Relaxed structures from a DFT study of randomly placed Si vacancies in NbSi2 (P6222); 5.8 per 100 lattice sites, or 9% of the Si sites

They can include metastable forms, forms that only their symmetry keeps from distorting, and reference structures, such as a clean host or a free molecule. Many lattices were held, and may come from another functional. Learned potentials proposed many of the starting structures, and made any amorphous part.

A periodic cell (63 Nb and 115 Si atoms), relaxed in PBEsol with the lattice free:
178
Lattice="-11.8736 4.1155 -0.0331 2.3439 4.1302 -13.1573 -7.148 -12.3642 -6.5915" pbc="T T T"
Si -15.343 -3.563 -18.776
Nb -5.901 -6.256 -18.636
Nb -10.741 -6.204 -18.648
Si -9.513 -6.86 -16.468
Si -12.038 -5.405 -16.533
Nb -9.531 -4.097 -16.473
Nb -4.784 -4.071 -16.468
Si -11.98 -2.862 -16.522
Si -7.192 -2.834 -16.511
Si -2.41 -2.792 -16.466
Si -14.313 -1.304 -16.501
Si -9.569 -1.26 -16.451
Si -4.791 -1.273 -16.466
Nb -11.907 0.002 -16.522
Nb -7.162 -0.045 -16.462
Nb -7.115 -8.249 -16.441
Si -7.083 -5.498 -16.423
Nb -14.491 -4.047 -16.35
Si -8.383 -8.881 -14.259
Si -10.676 -7.573 -14.296
Nb -13.067 -6.215 -14.276
Si -10.803 -4.762 -14.318
Si -5.998 -4.804 -14.285
Si -13.118 -3.511 -14.256
Si -3.532 -3.472 -14.266
Si -8.319 -3.44 -14.264
Nb -15.433 -2.054 -14.288
Nb -10.758 -2.086 -14.335
Nb -5.991 -2.056 -14.289
Nb -1.254 -2.038 -14.273
Si -8.426 -0.71 -14.303
Si -3.657 -0.652 -14.269
Si -13.065 -0.644 -14.3
Si -6.022 0.708 -14.258
Si -1.133 0.663 -14.279
Nb -8.403 2.027 -14.275
Si -10.78 3.348 -14.319
Si -6.065 3.428 -14.286
Si -8.291 4.706 -14.346
Nb -10.685 6.151 -14.255
Si -5.919 -7.544 -14.217
Nb -8.351 -6.168 -14.242
Nb -3.591 2.06 -14.242
Nb -8.363 6.082 -12.15
Si -10.689 -8.896 -12.091
Si -5.927 -8.876 -12.1
Si -13.155 -7.576 -12.084
Nb -15.501 -6.169 -12.105
Nb -10.745 -6.174 -12.104
Nb -6.004 -6.146 -12.051
Si -13.09 -4.793 -12.099
Si -3.571 -4.781 -12.08
Si -8.331 -4.737 -12.065
Si -15.537 -3.473 -12.141
Si -10.764 -3.373 -12.08
Si -6.072 -3.408 -12.063
Nb -13.129 -2.073 -12.105
Nb -3.591 -2.06 -12.078
Nb -8.388 -2.022 -12.076
Si -1.144 -0.684 -12.073
Si -6.005 -0.598 -12.109
Si -13.013 0.614 -12.148
Si -3.634 0.647 -12.063
Nb -10.659 1.998 -12.107
Nb -5.896 2.088 -12.06
Nb -1.179 2.058 -12.067
Si -8.253 3.344 -12.074
Si -3.503 3.475 -12.061
Si -10.742 4.689 -12.129
Si -5.992 4.838 -12.085
Si -8.416 -7.564 -12.049
Si 1.256 3.451 -12.039
Si -1.231 4.883 -12.033
Si -9.525 6.766 -9.977
Si -7.166 -11.058 -9.884
Si -9.537 -9.542 -9.876
Nb -11.918 -8.233 -9.9
Nb -7.174 -8.226 -9.861
Si -14.309 -6.9 -9.9
Si -4.78 -6.906 -9.897
Si -16.661 -5.427 -9.921
Si -11.909 -5.421 -9.901
Si -7.181 -5.394 -9.865
Nb -14.3 -4.092 -9.915
Nb -9.566 -4.088 -9.877
Nb -4.798 -4.096 -9.883
Si -2.37 -2.831 -9.919
Si -11.869 -2.75 -9.902
Si -14.28 -1.308 -9.919
Si -4.812 -1.318 -9.896
Nb -11.883 -0.021 -9.901
Nb -7.199 -0.05 -9.868
Nb -2.386 -0.015 -9.878
Si -9.544 1.321 -9.861
Si -4.787 1.296 -9.872
Si -0.002 1.304 -9.883
Si -7.16 2.746 -9.896
Si -11.875 2.765 -9.929
Si -2.362 2.817 -9.871
Nb -9.518 4.072 -9.915
Nb -4.767 4.121 -9.886
Si -7.151 5.521 -9.901
Si -9.585 -6.855 -9.848
Si -7.25 -2.766 -9.841
Nb -10.677 -10.299 -7.688
Si -13.101 -8.912 -7.65
Si -15.407 -7.63 -7.673
Si -5.909 -7.585 -7.679
Si -10.693 -7.514 -7.707
Nb -17.831 -6.182 -7.738
Nb -13.111 -6.192 -7.723
Nb -8.301 -6.205 -7.682
Nb -3.585 -6.175 -7.696
Si -15.503 -4.785 -7.727
Si -6.021 -4.766 -7.68
Si -12.979 -3.477 -7.745
Si -3.541 -3.454 -7.695
Nb -5.977 -2.059 -7.671
Nb -1.214 -2.061 -7.708
Nb -10.699 -2.013 -7.723
Si -13.131 -0.655 -7.735
Si -8.387 -0.671 -7.654
Si -3.636 -0.667 -7.692
Si -10.662 0.638 -7.711
Si -1.151 0.648 -7.665
Si -5.948 0.652 -7.697
Nb -8.343 2.069 -7.667
Nb -3.575 2.057 -7.694
Si -10.759 3.468 -7.714
Si -6.021 3.463 -7.698
Si -8.282 4.87 -7.733
Nb -10.701 6.181 -7.721
Si -8.418 -8.912 -7.616
Si -8.412 -3.462 -7.65
Si -12.999 -4.782 -5.563
Si -10.701 -3.468 -5.56
Nb -13.084 -2.055 -5.561
Si -5.918 -8.949 -5.483
Si -13.045 -7.616 -5.526
Si -8.368 -7.59 -5.49
Nb -10.728 -6.16 -5.484
Nb -5.957 -6.181 -5.494
Nb -15.422 -6.137 -5.532
Si -8.314 -4.792 -5.517
Si -3.525 -4.768 -5.488
Si -15.487 -3.468 -5.536
Si -6.037 -3.45 -5.459
Nb -3.586 -2.065 -5.495
Nb -8.327 -2.036 -5.461
Si -10.659 -0.695 -5.508
Si -5.903 -0.653 -5.478
Si -1.145 -0.692 -5.454
Si -13.08 0.677 -5.523
Si -3.619 0.659 -5.495
Nb -10.697 2.082 -5.525
Nb -5.957 2.052 -5.497
Nb -1.209 2.072 -5.485
Si -8.267 3.498 -5.518
Si -10.779 4.763 -5.486
Si -8.406 0.646 -5.43
Si -11.727 -2.715 -3.452
Nb -4.754 -4.104 -3.291
Si -2.275 -2.739 -3.313
Si -14.241 -1.354 -3.332
Si -4.748 -1.324 -3.28
Nb -11.891 -0.042 -3.333
Nb -7.11 0.033 -3.275
Nb -2.408 0.021 -3.29
Si -4.756 1.321 -3.278
Si -9.605 1.446 -3.281
Si -7.144 2.809 -3.309
Nb -9.479 4.151 -3.335
Si -7.235 -2.724 -3.244
Si -3.587 -0.64 -1.069
Si -5.873 0.645 -1.085
Si -1.092 0.61 -1.134
Nb -8.275 2.034 -1.128
Si -10.666 3.411 -1.142

A periodic cell (63 Nb and 115 Si atoms), relaxed in PBEsol with the lattice free:
178
Lattice="-2.3952 4.0978 13.1219 11.9052 -4.1344 6.5596 7.1453 12.3634 -0.0297" pbc="T T T"
Si 1.191 0.847 1.13
Si 3.499 4.768 1.091
Nb 5.954 6.197 1.097
Si 5.898 8.985 1.085
Nb 8.284 10.32 1.082
Si -0.02 1.285 3.242
Si 2.33 2.792 3.219
Nb 9.486 4.147 3.237
Si 2.366 5.398 3.233
Si 9.519 6.92 3.242
Nb 7.19 8.214 3.205
Si 4.78 -1.319 3.307
Nb 2.368 -0.04 3.27
Nb 7.163 -0.018 3.289
Si 4.749 1.299 3.276
Si 7.175 2.728 3.256
Nb 4.766 4.11 3.266
Si 7.16 5.424 3.258
Si 4.77 6.915 3.293
Nb 11.896 8.228 3.275
Si 9.517 9.556 3.259
Si 7.047 10.969 3.291
Si 10.74 -0.809 5.435
Nb 10.696 2.055 5.436
Si 3.493 3.426 5.43
Si 8.281 3.393 5.449
Si 13.006 3.402 5.391
Si 10.776 4.731 5.407
Si 6.022 4.763 5.439
Nb 8.339 6.173 5.443
Si 5.951 7.583 5.392
Si 8.267 11.662 5.4
Nb 8.299 -2.052 5.468
Si 5.98 -0.623 5.501
Si 3.613 0.636 5.47
Nb 1.176 2.036 5.461
Nb 5.915 2.071 5.456
Si 1.219 4.755 5.452
Nb 3.553 6.142 5.465
Nb 13.119 6.177 5.461
Si 10.639 7.576 5.488
Si 15.528 7.602 5.483
Si 3.645 8.897 5.499
Si 8.353 8.87 5.451
Si 13.16 8.885 5.463
Nb 5.949 10.244 5.503
Nb 10.724 10.295 5.463
Si 6.005 12.976 5.479
Nb 10.672 -2.115 7.648
Si 8.372 -0.646 7.644
Si 10.719 0.573 7.554
Si 5.943 0.672 7.649
Nb 13.082 2.046 7.639
Si 10.761 3.434 7.62
Si 6.02 3.488 7.634
Si 13.042 4.718 7.617
Nb 10.745 6.138 7.627
Nb 1.188 6.165 7.644
Nb 5.932 6.183 7.596
Nb 15.462 6.15 7.64
Si 3.557 7.588 7.646
Si 15.494 8.878 7.631
Nb 8.312 10.318 7.591
Nb 13.083 10.279 7.642
Si 10.748 11.684 7.643
Si 8.265 12.981 7.618
Nb 3.565 2.045 7.659
Nb 8.357 2.045 7.652
Si 1.224 3.435 7.652
Si 15.552 3.474 7.703
Si 3.528 4.765 7.654
Si 8.287 4.873 7.667
Si 13.165 7.564 7.656
Si 10.637 8.862 7.651
Nb 3.558 10.285 7.674
Si 5.958 11.594 7.682
Nb 5.944 14.418 7.651
Si 9.46 6.925 9.744
Nb 7.171 8.239 9.749
Si 9.499 -1.344 9.81
Nb 11.89 -0.03 9.814
Si 9.532 1.276 9.809
Si 11.91 2.795 9.83
Nb 4.762 4.099 9.811
Nb 9.525 4.08 9.818
Si 2.372 5.425 9.826
Si 7.128 5.434 9.814
Si 11.907 5.429 9.832
Si 4.78 6.826 9.825
Nb 2.339 8.248 9.849
Nb 11.916 8.219 9.83
Nb 16.674 8.246 9.846
Si 14.294 9.51 9.819
Si 9.502 9.583 9.798
Si 7.091 10.992 9.786
Si 11.896 11.03 9.825
Nb 9.501 12.348 9.8
Nb 4.743 12.432 9.842
Nb 7.13 -0.015 9.856
Si 4.735 1.277 9.854
Si 2.39 2.802 9.859
Si 7.121 2.792 9.855
Nb -0.011 4.116 9.853
Nb 14.271 4.093 9.855
Si 14.363 6.843 9.86
Si 7.158 13.622 9.852
Si 5.916 7.509 11.9
Nb 5.907 10.225 11.934
Si 10.671 -0.697 12.011
Si 8.378 0.642 12.025
Nb 5.927 2.008 12.033
Nb 10.704 2.031 12.009
Si -1.218 3.417 12.035
Si 13.047 3.447 12.034
Si 3.615 3.483 12.045
Si 8.223 3.472 12.017
Si 1.249 4.738 12.034
Si 10.72 4.771 12.015
Nb 3.507 6.207 11.996
Nb 8.318 6.205 11.972
Nb 13.08 6.159 12.044
Si 10.608 7.535 11.974
Si 15.466 7.518 12.017
Si 3.628 8.916 12.005
Si 8.352 8.944 11.966
Si 13.144 8.865 12.024
Nb 10.746 10.236 12.01
Nb 15.488 10.264 12.004
Si 3.557 11.714 12.043
Si 13.021 11.698 12.015
Si 6.054 12.986 12.005
Si 10.656 12.959 12.027
Nb 8.349 14.429 12.003
Si 1.082 7.586 12.062
Nb 5.932 6.168 14.137
Si 5.886 8.861 14.134
Si 6.002 11.669 14.096
Si 8.364 -0.676 14.222
Si 5.904 0.656 14.243
Si 10.642 0.656 14.236
Nb 3.569 2.046 14.239
Nb 8.336 2.045 14.215
Si 1.223 3.431 14.219
Si 10.758 3.441 14.188
Si 5.976 3.475 14.182
Si 3.56 4.784 14.201
Si 8.277 4.812 14.159
Si 12.993 4.769 14.242
Nb 1.212 6.14 14.209
Nb 10.695 6.165 14.192
Si 13.18 7.542 14.236
Si 3.604 7.588 14.182
Si 8.362 7.581 14.181
Si 10.635 8.84 14.235
Si 15.421 8.876 14.201
Nb 8.31 10.291 14.184
Nb 13.074 10.284 14.203
Si 10.701 11.663 14.18
Si 8.255 12.988 14.166
Si 7.226 5.519 16.277
Si 7.108 2.789 16.417
Si 11.888 2.812 16.39
Nb 9.5 4.062 16.353
Si 11.782 5.501 16.447
Nb 11.935 8.23 16.395
Si 9.515 9.517 16.378
Si 14.27 9.528 16.402
Si 11.901 11.029 16.396
Si 16.653 11.076 16.412
Nb 14.283 12.34 16.38
Si 11.888 13.635 16.388
Si 9.481 1.303 16.457
Si 14.366 6.843 16.452
Nb 10.727 2.054 18.581
Si 10.683 4.758 18.56
Nb 13.085 6.169 18.612
Si 13.135 8.874 18.593
Nb 15.488 10.272 18.556

A periodic cell (63 Nb and 115 Si atoms), relaxed in PBEsol with the lattice free:
178
Lattice="-4.7409 -0.0104 13.1304 11.9106 -4.1224 6.59 7.1469 12.3741 0.003" pbc="T T T"
Si 3.523 4.816 1.036
Si 1.139 0.761 1.118
Nb 5.944 6.176 1.125
Si 5.889 8.921 1.105
Nb 8.324 10.326 1.096
Si 2.398 5.376 3.236
Nb 2.369 0.012 3.289
Si 0.007 1.35 3.275
Si 4.835 1.408 3.255
Si 2.397 2.818 3.283
Nb 4.749 4.131 3.268
Nb 9.528 4.112 3.303
Si 4.823 6.911 3.341
Si 9.438 6.891 3.269
Nb 11.862 8.195 3.289
Nb 7.139 8.33 3.293
Si 4.683 9.616 3.262
Si 9.594 9.618 3.268
Si 7.145 11.065 3.276
Si 3.678 0.631 5.415
Nb 8.353 -2.072 5.53
Si 1.137 -0.666 5.472
Si 5.936 -0.748 5.462
Si 10.754 -0.647 5.513
Si -1.142 0.667 5.478
Si 8.36 0.662 5.486
Nb 1.214 2.047 5.478
Nb 5.959 2.079 5.457
Nb 10.704 2.063 5.492
Si 13.075 3.373 5.457
Si 3.516 3.472 5.467
Si 8.32 3.472 5.495
Si 1.236 4.793 5.476
Si 5.971 4.751 5.47
Si 10.787 4.765 5.486
Nb 3.541 6.167 5.483
Nb 8.323 6.171 5.479
Nb 13.097 6.162 5.456
Si 5.945 7.558 5.456
Si 10.648 7.565 5.466
Si 15.396 7.626 5.45
Si 8.4 8.908 5.47
Si 13.127 8.948 5.466
Nb 5.964 10.329 5.463
Nb 10.734 10.311 5.475
Si 5.937 0.643 7.631
Nb 3.591 2.044 7.649
Si 15.57 3.466 7.646
Nb 15.457 6.193 7.643
Si 3.61 7.61 7.636
Si 5.888 8.891 7.616
Si 10.693 8.897 7.647
Nb 5.945 -2.071 7.715
Nb 10.653 -2.102 7.684
Si 3.628 -0.675 7.668
Si 8.393 -0.655 7.679
Si 10.798 0.617 7.658
Si 1.163 0.651 7.669
Nb -1.172 2.059 7.689
Nb 8.363 2.059 7.679
Nb 13.126 2.066 7.681
Si 1.243 3.463 7.657
Si 6.01 3.459 7.655
Si 10.784 3.453 7.678
Si 3.52 4.791 7.693
Si 8.302 4.768 7.659
Si 13.084 4.771 7.678
Nb 1.179 6.179 7.668
Nb 5.969 6.166 7.653
Nb 10.71 6.174 7.664
Si 8.394 7.56 7.677
Si 13.121 7.572 7.665
Si 17.898 7.583 7.687
Si 15.396 8.883 7.733
Nb 3.588 10.297 7.664
Nb 8.345 10.296 7.671
Si 6.014 11.713 7.666
Si 9.568 1.293 9.841
Nb 14.319 4.037 9.832
Si 4.749 6.917 9.829
Si 7.137 -2.831 9.912
Si 4.776 -1.316 9.881
Si 9.529 -1.32 9.884
Nb -2.373 0.01 9.853
Nb 2.396 -0.009 9.867
Nb 7.155 -0.003 9.87
Nb 11.931 -0.005 9.88
Si 0.012 1.317 9.868
Si 4.777 1.314 9.859
Si 2.389 2.821 9.854
Si 7.162 2.805 9.868
Si 11.938 2.811 9.855
Nb 0.029 4.092 9.873
Nb 4.776 4.111 9.866
Nb 9.549 4.115 9.859
Si 7.167 5.444 9.852
Si 2.314 5.494 9.882
Si 12.008 5.515 9.856
Si 9.565 6.916 9.886
Nb 2.411 8.243 9.875
Nb 7.144 8.256 9.851
Nb 11.883 8.251 9.852
Nb 16.69 8.261 9.884
Si 4.756 9.545 9.855
Si 9.558 9.524 9.894
Si 7.165 11.048 9.859
Nb 10.748 2.06 12.029
Si -1.206 3.437 12.031
Si 6.04 4.78 12.045
Si 10.812 4.874 12.026
Nb 3.598 6.175 12.05
Nb 8.345 6.175 12.044
Si 1.137 7.542 12.043
Si 5.93 7.589 12.049
Si 13.08 8.844 12.046
Nb 5.982 10.297 12.037
Nb 3.602 -2.05 12.06
Nb 8.348 -2.052 12.08
Si 1.163 -0.677 12.075
Si 5.928 -0.664 12.066
Si 10.703 -0.643 12.086
Si -1.122 0.616 12.065
Si 3.63 0.643 12.088
Si 8.411 0.672 12.053
Nb 1.198 2.053 12.052
Nb 5.967 2.059 12.067
Si 3.544 3.46 12.069
Si 8.34 3.459 12.064
Si 13.118 3.478 12.06
Si 1.258 4.787 12.061
Nb 13.203 6.159 12.061
Si 15.471 7.556 12.079
Si 3.635 8.895 12.063
Si 8.421 8.9 12.07
Si 3.541 11.746 12.059
Si 8.303 -3.487 14.236
Nb 6.004 -2.054 14.249
Nb -1.203 2.051 14.212
Nb 8.359 2.057 14.247
Si 10.759 3.443 14.245
Si 1.232 3.477 14.222
Si 3.576 4.77 14.247
Si 8.316 4.789 14.227
Nb 5.992 6.198 14.234
Nb 10.739 6.19 14.237
Si 8.468 7.616 14.243
Si 13.13 7.577 14.222
Si 5.94 8.93 14.245
Nb 8.347 10.318 14.248
Si -1.097 -0.694 14.271
Si 3.633 -0.707 14.275
Si 8.43 -0.619 14.29
Si 1.15 0.664 14.288
Si 5.901 0.664 14.281
Si 10.696 0.725 14.3
Nb 3.591 2.065 14.255
Si 6.046 3.462 14.259
Si 13.094 4.76 14.26
Si 3.607 7.569 14.252
Si 10.681 8.934 14.277
Si 4.753 -1.35 16.448
Nb 2.411 -0.055 16.435
Nb 7.146 -0.009 16.436
Nb 9.528 4.18 16.414
Si 7.146 5.403 16.415
Si 11.931 5.457 16.415
Si 9.551 6.948 16.417
Si 14.302 6.931 16.42
Nb 11.959 8.249 16.439
Si 7.155 -2.801 16.452
Si 9.516 -1.313 16.45
Si 4.683 1.346 16.469
Si 7.21 2.73 16.45
Si 6.028 -3.483 18.633
Nb 8.348 -2.06 18.62
Nb 10.771 2.086 18.575
Si 10.797 4.777 18.579
Nb 13.125 6.175 18.622
